Relaxed crystal structures

NiPdGe (Pnma), relaxed in r2SCAN:
{"group": "Pnma", "cell": {"a": 6.34, "b": 3.573, "c": 7.098}, "sites": [["Pd", "4c", 0.037, 0.25, 0.1635], ["Ni", "4c", 0.1312, 0.25, 0.5642], ["Ge", "4c", 0.2652, 0.25, 0.8692]]}

TiZn2Ge (P4/mmm), relaxed in PBEsol:
{"group": "P4/mmm", "cell": {"a": 3.792, "c": 4.013}, "sites": [["Ti", "1a", 0, 0, 0], ["Zn", "2e", 0, 0.5, 0.5], ["Ge", "1c", 0.5, 0.5, 0]]}
